Relaxed structures from a DFT study of these cases:
- an O vacancy with added F near the interface of orthorhombic Hf0.5Zr0.5O2(100) on amorphous SiO2
- an O vacancy near the interface of orthorhombic Hf0.5Zr0.5O2(100) on amorphous SiO2

They can include metastable forms and reference structures, such as a clean host or a free molecule. Learned potentials proposed many of the starting structures, and made any amorphous part.

A periodic cell (FHf25O174Si37Zr25, charge -1), relaxed in HSE06:
262
Lattice="11.3069 0 0 0.0483 11.343 0 0 0 25.8547" pbc="T T T"
O 9.713 7.968 0.011
O 11.221 10.24 0.039
O 2.908 5.987 0.14
O 6.777 1.044 0.184
O 4.983 7.631 0.217
O 7.297 8.838 0.229
O 9.341 1.887 0.276
O 0.378 6.777 0.301
O 4.924 4.121 0.406
O 2.47 10.912 0.364
Zr 2.432 1.823 0.966
Zr 9.134 4.118 0.96
Hf 1.123 4.975 0.974
Hf 3.581 9.293 1.059
Zr 11.316 8.583 1.198
Zr 4.668 5.83 1.296
Zr 6.864 10.663 1.292
Hf 10.483 0.601 1.438
Hf 5.931 2.767 1.373
Hf 8.244 7.389 1.395
O 8.82 10.751 1.739
O 4.263 1.6 1.773
O 10.93 3.706 1.842
O 6.611 6.197 1.862
O 1.88 8.451 1.87
O 7.709 3.309 2.432
O 2.031 3.397 2.439
O 5.322 10.075 2.384
O 0.954 1.087 2.45
O 3.204 5.569 2.629
O 8.904 5.606 2.577
O 4.167 7.895 2.634
O 9.921 7.923 2.552
O 11.055 10.223 2.674
O 6.489 1.004 2.756
O 0.718 6.151 2.912
O 7.499 8.72 2.906
O 5.313 4.045 2.991
O 3.035 10.732 3.011
O 9.818 1.619 3.101
Zr 4.616 0.485 3.629
Zr 0.271 2.858 3.622
Zr 2.442 7.322 3.613
Zr 7.079 5.105 3.65
Zr 9.304 9.691 3.72
Hf 5.663 8.584 3.938
Hf 7.974 1.786 4.044
Hf 3.456 4.078 4.017
Hf 10.326 6.306 4.016
Hf 1.276 10.881 3.975
O 3.558 1.999 4.438
O 5.838 6.518 4.444
O 10.377 4.268 4.515
O 1.28 8.794 4.488
O 8.151 11.075 4.53
O 0.557 1.297 5.013
O 7.323 3.55 5.049
O 9.591 8.1 5.048
O 5.1 10.322 5.008
O 2.784 5.815 5.091
O 1.711 3.559 5.214
O 8.488 5.837 5.205
O 3.964 8.081 5.236
O 10.77 10.388 5.26
O 6.288 1.226 5.371
O 6.991 8.774 5.585
O 9.242 2.07 5.724
O 4.71 4.251 5.721
O 0.219 6.553 5.688
O 2.499 11.103 5.681
Zr 2.342 1.825 6.279
Zr 9.134 4.104 6.316
Zr 4.593 6.358 6.264
Zr 0.109 8.637 6.273
Zr 6.952 10.776 6.35
Hf 10.438 0.692 6.601
Hf 5.897 2.821 6.622
Hf 8.139 7.416 6.592
Hf 3.653 9.703 6.587
Hf 1.386 5.151 6.657
O 4.166 1.66 7.088
O 6.423 6.218 7.102
O 1.967 8.555 7.114
O 8.797 10.984 7.133
O 10.978 4.019 7.164
O 0.888 1.175 7.601
O 3.147 5.711 7.648
O 9.875 8.001 7.611
O 5.356 10.327 7.62
O 7.637 3.478 7.718
O 8.792 5.72 7.81
O 11.102 10.243 7.808
O 2.05 3.45 7.934
O 4.361 8.014 7.853
O 6.588 1.142 8.003
O 7.501 9.03 8.058
O 0.768 6.322 8.306
O 9.813 1.835 8.398
O 5.267 3.623 8.428
O 3.081 10.825 8.355
Zr 9.272 9.819 8.831
Zr 4.752 0.745 8.929
Zr 6.811 5.153 8.93
Zr 2.575 7.432 8.866
Zr 0.246 2.915 8.96
Hf 10.219 6.4 9.154
Hf 5.727 8.93 9.22
Hf 1.269 10.838 9.167
Hf 7.964 1.97 9.355
Hf 3.529 4.118 9.388
F 6.824 7.195 9.469
O 4.961 5.742 9.561
O 1.282 8.778 9.647
O 10.385 4.364 9.834
O 3.489 1.959 9.937
O 8.359 0.019 9.977
O 0.632 1.225 10.116
O 9.581 8.176 10.134
O 5.16 10.575 10.232
O 2.565 5.881 10.318
O 10.757 10.369 10.35
O 7.262 3.736 10.448
O 8.517 5.905 10.412
O 4.037 8.172 10.479
O 1.602 3.547 10.645
O 6.226 1.487 10.688
O 7.096 9.153 10.872
O 11.263 6.586 11.024
O 9.185 2.256 11.123
O 2.311 10.876 11.126
O 4.435 4.092 11.281
Zr 4.329 6.329 11.447
Zr 0.134 8.661 11.407
Zr 2.201 1.606 11.502
Zr 9.043 4.293 11.51
Hf 10.011 0.445 11.62
Hf 8.203 7.593 11.679
Zr 6.769 11.033 11.711
Hf 1.173 5.278 11.852
O 6.316 6.472 11.976
Hf 5.869 3.035 12.199
O 1.845 8.231 12.232
Hf 3.366 9.496 12.289
O 10.847 4.002 12.546
O 0.285 1.5 12.604
O 8.483 11.232 12.606
O 9.832 8.238 12.794
O 2.956 5.795 12.88
O 10.963 10.348 12.911
O 3.494 1.099 12.972
O 8.733 5.883 12.961
O 4.569 7.778 13.138
O 5.136 10.441 13.074
O 6.1 1.286 13.229
O 7.447 3.862 13.239
O 1.888 3.296 13.311
Si 0.282 2.876 13.419
Si 6.08 7.31 13.432
O 7.253 8.358 13.38
Si 4.769 0.539 13.803
O 4.575 3.439 13.775
O 0.739 5.894 13.781
Si 10.29 9.298 13.956
Si 7.784 5.232 14.107
O 2.673 9.878 14.135
Si 2.209 6.129 14.347
Si 3.142 3.531 14.447
O 6.443 6.104 14.488
O 0.26 8.734 14.765
O 11.006 2.688 14.867
Si 1.829 8.948 15.131
O 9.169 9.593 15.094
O 2.801 4.904 15.229
O 2.488 7.466 15.184
O 4.702 0.662 15.436
O 2.812 2.369 15.541
O 8.619 5.061 15.479
O 0.333 0.313 15.975
Si 11.034 1.783 16.194
Si 4.064 1.826 16.395
O 9.509 7.376 16.468
O 9.486 1.589 16.611
O 5.026 3.136 16.583
Si 9.194 8.963 16.598
Si 9.371 5.792 16.716
O 1.743 9.562 16.652
O 10.757 5.013 17.033
Si 0.524 10.507 17.125
O 0.51 2.644 17.314
O 7.473 3.07 17.348
O 7.772 9.16 17.41
O 10.42 9.713 17.366
Si 6.012 3.572 17.776
O 3.66 1.381 17.909
Si 8.683 2.173 17.876
Si 11.053 3.826 18.109
O 8.602 5.578 18.106
O 6.066 5.151 18.161
O 0.846 11.323 18.492
O 8.088 0.941 18.715
O 9.715 3.109 18.713
Si 7.074 8.919 18.881
Si 7.31 5.81 19.003
O 5.548 2.744 19.081
O 5.465 9.074 19.188
O 0.641 4.351 19.318
O 7.291 7.383 19.281
Si 4.246 1.836 19.365
O 1.298 6.896 19.686
O 7.806 9.943 19.896
Si 8.458 0.046 20
Si 0.325 10.937 19.971
O 0.576 9.363 20.052
O 10.079 11.224 20.118
O 4.715 0.526 20.157
O 3.289 2.641 20.413
O 7.448 5.062 20.419
Si 1.164 5.432 20.363
O 3.098 8.714 20.424
Si 1.561 8.228 20.57
Si 4.703 8.791 20.615
O 2.628 5.073 20.901
O 1.006 0.415 21.137
O 5.069 4.348 21.242
O 7.988 0.843 21.297
O 5.22 7.443 21.349
Si 3.557 3.891 21.443
Si 4.693 0.155 21.735
Si 6.581 4.602 21.699
O 0.195 5.524 21.66
O 5.071 9.93 21.71
O 1.061 7.944 22.086
O 7.228 3.237 22.243
O 3.266 0.41 22.382
Si 7.245 1.646 22.446
Si 1.694 0.635 22.569
O 5.753 1.044 22.565
O 6.522 5.76 22.83
Si 0.469 6.62 22.831
Si 5.492 7.013 22.892
O 3.338 3.662 23.033
O 1.384 2.111 23.157
O 4.117 6.666 23.642
O 10.422 6.753 23.688
O 6.197 8.211 23.741
O 1.236 10.902 23.676
O 8.098 1.401 23.799
O 1.648 6.221 23.837
Si 2.49 2.832 24.146
Si 2.86 6.935 24.661
O 3.301 1.721 24.965
O 2.707 8.462 25.152
Si 5.908 8.667 25.249
Si 7.953 1.895 25.305
Si 10.22 6.43 25.282
Si 1.159 11.083 25.267
O 1.873 3.566 25.503
O 10.709 4.794 25.544
O 5.238 10.088 25.633
O 7.46 3.393 25.657
O 0.609 1.203 25.784
O 8.668 5.884 25.82

A periodic cell (FHf25O174Si37Zr25, charge -1), relaxed in HSE06:
262
Lattice="11.3069 0 0 0.0483 11.343 0 0 0 25.8547" pbc="T T T"
O 9.697 7.958 0.014
O 11.205 10.231 0.036
O 6.747 1.042 0.181
O 2.889 5.976 0.159
O 4.959 7.621 0.236
O 9.316 1.859 0.277
O 0.359 6.758 0.31
O 7.272 8.823 0.275
O 4.899 4.103 0.41
O 2.454 10.905 0.375
Zr 2.425 1.809 0.965
Zr 9.115 4.098 0.961
Hf 1.1 4.95 0.962
Hf 3.57 9.296 1.094
Zr 11.311 8.573 1.194
Zr 4.658 5.814 1.303
Zr 6.842 10.674 1.292
Hf 10.466 0.585 1.445
Hf 5.909 2.753 1.379
Hf 8.241 7.368 1.411
O 4.249 1.575 1.782
O 10.914 3.67 1.831
O 6.607 6.162 1.849
O 8.795 10.721 1.755
O 1.871 8.434 1.892
O 0.947 1.067 2.447
O 7.694 3.285 2.433
O 2.019 3.389 2.432
O 5.338 10.053 2.402
O 8.902 5.582 2.574
O 9.93 7.905 2.552
O 3.222 5.57 2.663
O 4.172 7.901 2.66
O 11.046 10.21 2.67
O 6.47 0.991 2.768
O 0.726 6.117 2.917
O 5.3 4.019 2.993
O 7.51 8.64 2.991
O 3.035 10.697 3.008
O 9.794 1.584 3.11
Zr 0.259 2.833 3.618
Zr 7.064 5.07 3.64
Zr 2.448 7.315 3.628
Zr 4.614 0.459 3.657
Zr 9.287 9.685 3.728
Hf 3.433 4.055 4.021
Hf 10.337 6.281 3.999
Hf 5.669 8.557 3.973
Hf 1.271 10.862 3.968
Hf 7.936 1.744 4.076
O 3.539 1.972 4.446
O 5.839 6.498 4.435
O 10.383 4.242 4.504
O 1.273 8.781 4.511
O 8.098 11.027 4.556
O 0.554 1.276 5.001
O 9.576 8.072 5.041
O 5.107 10.289 5.007
O 7.308 3.53 5.056
O 2.757 5.8 5.118
O 1.7 3.542 5.224
O 8.506 5.784 5.173
O 3.95 8.044 5.237
O 10.761 10.372 5.25
O 6.253 1.245 5.423
O 9.24 2.041 5.714
O 4.662 4.221 5.703
O 0.181 6.533 5.709
O 2.51 11.112 5.67
O 6.935 8.706 5.781
Zr 2.339 1.816 6.285
Zr 9.14 4.043 6.304
Zr 4.574 6.306 6.274
Zr 0.062 8.628 6.282
Hf 8.142 7.276 6.524
Zr 6.917 10.766 6.469
Hf 10.45 0.678 6.584
Hf 3.613 9.666 6.564
Hf 5.879 2.866 6.675
Hf 1.369 5.144 6.668
O 6.431 6 6.963
O 10.992 3.96 7.137
O 1.919 8.534 7.119
O 8.83 11.019 7.113
O 4.133 1.781 7.189
O 0.872 1.177 7.598
O 9.768 8.039 7.625
O 5.21 10.361 7.575
O 7.635 3.433 7.725
O 3.143 5.694 7.693
O 8.889 5.614 7.771
O 4.319 7.998 7.837
O 11.096 10.238 7.8
O 2.006 3.443 7.951
O 6.521 1.167 8.051
O 0.729 6.327 8.316
O 7.329 9.653 8.312
O 9.797 1.835 8.429
O 5.244 3.949 8.436
O 3.016 10.843 8.357
F 7.435 7.402 8.596
Zr 4.708 0.65 8.945
Zr 6.922 5.269 8.89
Zr 2.529 7.467 8.876
Zr 9.239 9.886 8.859
Zr 0.19 2.93 8.96
Hf 10.187 6.475 9.172
Hf 1.222 10.867 9.164
Hf 5.742 8.752 9.262
Hf 7.935 1.986 9.371
Hf 3.442 4.071 9.365
O 5.516 6.512 9.663
O 1.225 8.798 9.653
O 10.347 4.41 9.84
O 3.525 1.997 9.99
O 8.359 0.057 10.085
O 0.659 1.272 10.1
O 9.581 8.242 10.2
O 5.178 10.495 10.226
O 2.696 5.869 10.259
O 7.296 3.764 10.411
O 8.443 5.997 10.412
O 10.743 10.444 10.376
O 3.883 8.251 10.541
O 6.208 1.494 10.674
O 1.612 3.586 10.652
O 7.007 8.967 10.932
O 11.29 6.616 11.004
O 4.62 4.309 11.096
O 2.285 10.892 11.129
O 9.16 2.288 11.181
Zr 4.436 6.435 11.438
Zr 0.119 8.719 11.425
Zr 2.173 1.604 11.514
Zr 9.048 4.327 11.5
Hf 9.931 0.456 11.676
Zr 6.734 11.008 11.687
Hf 1.208 5.319 11.841
Hf 8.245 7.601 11.814
Hf 5.9 3.083 12.121
O 6.381 6.435 12.125
O 1.797 8.289 12.295
Hf 3.344 9.53 12.295
O 10.862 4.045 12.531
O 0.26 1.53 12.594
O 8.425 11.158 12.646
O 2.98 5.854 12.833
O 9.892 8.228 12.874
O 10.942 10.383 12.947
O 3.458 1.067 12.983
O 8.774 5.862 13
O 5.143 10.448 13.068
O 6.077 1.31 13.164
O 7.445 3.865 13.236
O 4.612 7.79 13.168
O 1.885 3.314 13.287
Si 0.275 2.908 13.406
Si 6.107 7.297 13.537
O 7.29 8.342 13.507
O 4.539 3.465 13.617
Si 4.772 0.554 13.781
O 0.778 5.903 13.773
Si 10.324 9.322 14.011
Si 7.799 5.212 14.139
O 2.708 9.9 14.175
Si 2.254 6.163 14.317
Si 3.155 3.552 14.392
O 6.479 6.088 14.595
O 0.293 8.78 14.826
O 11.027 2.701 14.862
O 9.192 9.613 15.135
O 2.867 4.931 15.178
O 2.515 7.48 15.193
Si 1.869 8.971 15.169
O 4.737 0.694 15.414
O 2.852 2.402 15.5
O 8.663 5.025 15.494
O 0.347 0.311 15.982
Si 11.054 1.787 16.186
Si 4.09 1.853 16.37
O 9.518 7.369 16.474
O 9.503 1.6 16.597
O 5.059 3.159 16.558
Si 9.213 8.958 16.626
Si 9.393 5.784 16.73
O 1.782 9.579 16.695
O 10.785 5.02 17.056
Si 0.54 10.51 17.143
O 0.535 2.647 17.305
O 7.492 3.068 17.357
O 7.789 9.153 17.435
O 10.445 9.7 17.393
Si 6.032 3.576 17.773
O 3.664 1.409 17.879
Si 8.705 2.168 17.872
Si 11.078 3.819 18.116
O 8.621 5.573 18.12
O 6.086 5.151 18.174
O 0.788 0 18.505
O 8.118 0.925 18.7
O 9.739 3.097 18.713
Si 7.079 8.911 18.898
Si 7.33 5.807 19.019
O 5.553 2.738 19.067
O 5.466 9.047 19.192
Si 4.242 1.841 19.346
O 0.663 4.33 19.333
O 7.312 7.379 19.305
O 1.296 6.884 19.693
O 7.786 9.951 19.913
Si 8.46 0.043 20.002
O 0.594 9.36 20.042
Si 0.323 10.931 19.98
O 4.69 0.518 20.132
O 10.074 11.193 20.144
O 3.294 2.648 20.399
O 7.462 5.061 20.438
Si 1.172 5.421 20.375
O 3.102 8.694 20.436
Si 1.561 8.217 20.574
Si 4.705 8.779 20.622
O 2.639 5.076 20.917
O 1 0.41 21.146
O 5.08 4.341 21.241
O 7.989 0.869 21.281
Si 3.566 3.886 21.443
O 5.222 7.44 21.372
Si 4.684 0.155 21.713
Si 6.586 4.605 21.713
O 0.2 5.511 21.669
O 5.075 9.932 21.7
O 1.047 7.939 22.087
O 7.234 3.244 22.266
O 3.263 0.402 22.375
Si 7.238 1.649 22.44
O 5.742 1.056 22.532
Si 1.692 0.627 22.574
O 6.513 5.756 22.849
Si 0.463 6.614 22.837
Si 5.484 7.01 22.915
O 3.349 3.646 23.032
O 1.385 2.104 23.157
O 4.108 6.667 23.665
O 10.412 6.743 23.691
O 1.236 10.895 23.682
O 8.073 1.378 23.799
O 1.64 6.223 23.849
O 6.192 8.204 23.769
Si 2.494 2.821 24.144
Si 2.847 6.934 24.684
O 3.299 1.707 24.966
O 2.685 8.457 25.18
Si 7.932 1.884 25.302
Si 10.203 6.418 25.285
Si 5.892 8.654 25.277
Si 1.146 11.075 25.271
O 1.869 3.555 25.495
O 10.692 4.777 25.541
O 5.224 10.08 25.649
O 7.447 3.383 25.654
O 0.594 1.196 25.788
O 8.656 5.872 25.825

A periodic cell (FHf25O174Si37Zr25, net moment 1 μB), relaxed in HSE06:
262
Lattice="11.3069 0 0 0.0483 11.343 0 0 0 25.8547" pbc="T T T"
O 9.704 7.968 0.009
O 11.214 10.244 0.038
O 2.896 5.988 0.146
O 6.769 1.046 0.183
O 4.975 7.633 0.218
O 7.289 8.835 0.235
O 9.332 1.885 0.274
O 0.364 6.77 0.304
O 4.913 4.117 0.414
O 2.465 10.911 0.363
Hf 1.11 4.963 0.949
Zr 2.434 1.822 0.952
Zr 9.127 4.112 0.952
Hf 3.575 9.288 1.048
Zr 11.312 8.582 1.187
Zr 4.662 5.832 1.289
Zr 6.859 10.665 1.282
Hf 10.48 0.599 1.43
Hf 5.929 2.764 1.371
Hf 8.241 7.386 1.394
O 8.815 10.745 1.742
O 4.262 1.594 1.774
O 10.924 3.702 1.838
O 6.604 6.196 1.87
O 1.874 8.449 1.876
O 0.952 1.086 2.447
O 7.709 3.309 2.435
O 2.032 3.4 2.433
O 5.327 10.076 2.386
O 3.223 5.575 2.65
O 8.902 5.604 2.581
O 4.166 7.9 2.636
O 9.924 7.92 2.551
O 11.054 10.221 2.671
O 6.491 1.004 2.759
O 0.724 6.145 2.921
O 7.501 8.708 2.92
O 5.317 4.031 3.003
O 3.034 10.729 3.013
O 9.816 1.616 3.101
Zr 4.613 0.482 3.617
Zr 0.275 2.853 3.607
Zr 7.077 5.099 3.645
Zr 2.438 7.32 3.603
Zr 9.299 9.69 3.708
Hf 5.661 8.584 3.934
Hf 7.972 1.785 4.037
Hf 3.455 4.073 4.015
Hf 10.327 6.303 4.007
Hf 1.274 10.877 3.964
O 3.552 1.992 4.441
O 10.375 4.262 4.513
O 5.842 6.517 4.462
O 1.277 8.789 4.493
O 8.15 11.074 4.535
O 0.559 1.29 5.007
O 5.101 10.323 5.008
O 7.327 3.548 5.056
O 2.785 5.817 5.114
O 9.59 8.097 5.05
O 1.708 3.558 5.215
O 8.488 5.834 5.211
O 3.966 8.082 5.24
O 10.765 10.384 5.256
O 6.287 1.229 5.381
O 6.984 8.773 5.599
O 9.245 2.067 5.727
O 4.706 4.247 5.721
O 0.215 6.544 5.696
O 2.497 11.093 5.686
Zr 2.34 1.812 6.261
Zr 9.148 4.096 6.291
Zr 4.599 6.353 6.251
Zr 0.108 8.633 6.258
Zr 6.95 10.786 6.338
Hf 10.438 0.679 6.587
Hf 5.893 2.829 6.627
Hf 8.141 7.417 6.584
Hf 3.661 9.7 6.58
Hf 1.394 5.151 6.652
O 4.159 1.668 7.102
O 6.416 6.188 7.129
O 1.97 8.557 7.117
O 8.788 10.985 7.145
O 10.985 4.019 7.164
O 0.882 1.168 7.592
O 9.881 7.99 7.614
O 5.361 10.328 7.619
O 7.657 3.466 7.726
O 3.18 5.687 7.694
O 8.795 5.714 7.819
O 11.099 10.235 7.802
O 2.046 3.437 7.929
O 4.368 7.997 7.861
O 6.581 1.146 8.02
O 7.515 8.997 8.076
O 0.783 6.316 8.31
O 9.823 1.826 8.407
O 5.266 3.645 8.427
O 3.087 10.834 8.368
Zr 9.277 9.809 8.83
Zr 4.747 0.756 8.93
Zr 0.236 2.912 8.946
Zr 6.91 5.127 8.904
Zr 2.559 7.456 8.86
Hf 10.232 6.418 9.154
Hf 5.732 8.949 9.214
Hf 1.261 10.84 9.151
Hf 3.474 4.126 9.35
Hf 7.979 1.947 9.355
F 6.724 7.16 9.466
O 1.264 8.78 9.644
O 5.008 5.623 9.734
O 10.397 4.373 9.836
O 8.368 0.007 9.99
O 3.544 2.004 10.005
O 0.668 1.239 10.103
O 9.591 8.178 10.145
O 5.174 10.598 10.238
O 2.583 5.908 10.33
O 8.504 5.912 10.392
O 10.765 10.377 10.352
O 7.288 3.726 10.452
O 4.052 8.195 10.453
O 1.639 3.566 10.639
O 6.266 1.492 10.71
O 7.103 9.146 10.865
O 11.269 6.59 11.031
O 9.2 2.255 11.131
O 2.283 10.871 11.125
O 4.542 4.256 11.226
Zr 0.151 8.672 11.42
Zr 2.196 1.588 11.51
Zr 9.071 4.299 11.497
Zr 4.279 6.46 11.522
Hf 10.003 0.434 11.631
Hf 8.203 7.596 11.689
Zr 6.779 11.014 11.718
Hf 1.177 5.283 11.857
O 6.293 6.518 12.002
Hf 5.959 3.027 12.181
O 1.894 8.239 12.213
Hf 3.343 9.585 12.367
O 10.859 3.998 12.537
O 0.28 1.492 12.594
O 8.484 11.228 12.624
O 9.84 8.233 12.793
O 2.949 5.796 12.904
O 8.732 5.877 12.942
O 10.972 10.336 12.916
O 3.471 0.971 12.982
O 5.189 10.425 13.106
O 6.097 1.304 13.23
O 4.573 7.819 13.2
O 1.884 3.271 13.29
O 7.469 3.853 13.254
Si 0.274 2.864 13.415
O 7.276 8.374 13.396
Si 6.095 7.335 13.464
O 4.514 3.421 13.606
Si 4.792 0.525 13.819
O 0.737 5.872 13.795
Si 10.288 9.289 13.964
Si 7.804 5.238 14.115
O 2.651 9.871 14.195
Si 3.139 3.511 14.41
Si 2.199 6.111 14.377
O 6.464 6.11 14.499
O 0.256 8.705 14.762
O 11.004 2.678 14.859
O 9.168 9.596 15.093
O 2.824 4.873 15.219
O 2.475 7.443 15.219
Si 1.807 8.922 15.182
O 4.735 0.655 15.445
O 2.845 2.342 15.495
O 8.65 5.065 15.471
O 0.337 0.307 15.976
Si 11.036 1.777 16.195
Si 4.08 1.822 16.391
O 5.037 3.139 16.546
O 9.504 7.385 16.468
O 9.489 1.584 16.606
Si 9.174 8.969 16.602
Si 9.384 5.8 16.724
O 1.707 9.538 16.692
O 10.773 5.028 17.037
Si 0.499 10.512 17.145
O 0.519 2.653 17.297
O 7.476 3.066 17.332
O 7.745 9.162 17.395
O 10.391 9.727 17.372
Si 6.017 3.574 17.756
O 3.655 1.391 17.898
Si 8.686 2.174 17.871
Si 11.062 3.83 18.105
O 6.069 5.152 18.139
O 8.603 5.576 18.101
O 0.764 0.002 18.498
O 8.094 0.943 18.711
O 9.721 3.113 18.699
Si 7.054 8.92 18.872
Si 7.306 5.811 18.994
O 5.541 2.748 19.056
O 5.447 9.07 19.181
O 0.649 4.345 19.317
O 7.28 7.384 19.264
Si 4.241 1.843 19.359
O 1.29 6.896 19.683
O 7.789 9.943 19.881
Si 8.444 0.043 19.998
O 0.573 9.364 20.033
Si 0.307 10.937 19.98
O 10.061 11.212 20.144
O 4.709 0.534 20.151
O 3.283 2.649 20.401
O 7.443 5.064 20.41
Si 1.161 5.432 20.362
O 3.088 8.716 20.429
Si 1.551 8.229 20.566
Si 4.692 8.793 20.613
O 2.625 5.081 20.907
O 0.998 0.414 21.138
O 5.068 4.349 21.229
O 7.96 0.841 21.288
O 5.209 7.445 21.349
Si 3.555 3.896 21.435
Si 4.688 0.159 21.729
Si 6.577 4.605 21.691
O 0.189 5.522 21.657
O 5.07 9.934 21.702
O 1.044 7.948 22.081
O 7.225 3.241 22.238
O 3.26 0.406 22.377
Si 7.231 1.65 22.441
Si 1.689 0.633 22.565
O 5.737 1.056 22.565
O 6.513 5.76 22.826
Si 0.458 6.622 22.824
Si 5.484 7.012 22.888
O 3.342 3.66 23.027
O 1.382 2.108 23.156
O 4.111 6.667 23.648
O 10.411 6.753 23.685
O 6.192 8.208 23.741
O 1.232 10.9 23.674
O 8.087 1.402 23.793
O 1.634 6.226 23.839
Si 2.492 2.831 24.133
Si 2.85 6.933 24.659
O 3.303 1.723 24.962
O 2.695 8.459 25.159
Si 5.904 8.665 25.245
Si 7.945 1.894 25.297
Si 10.209 6.428 25.275
Si 1.154 11.083 25.261
O 1.87 3.564 25.492
O 10.697 4.788 25.535
O 5.234 10.087 25.632
O 7.453 3.392 25.66
O 0.606 1.204 25.784
O 8.66 5.883 25.823
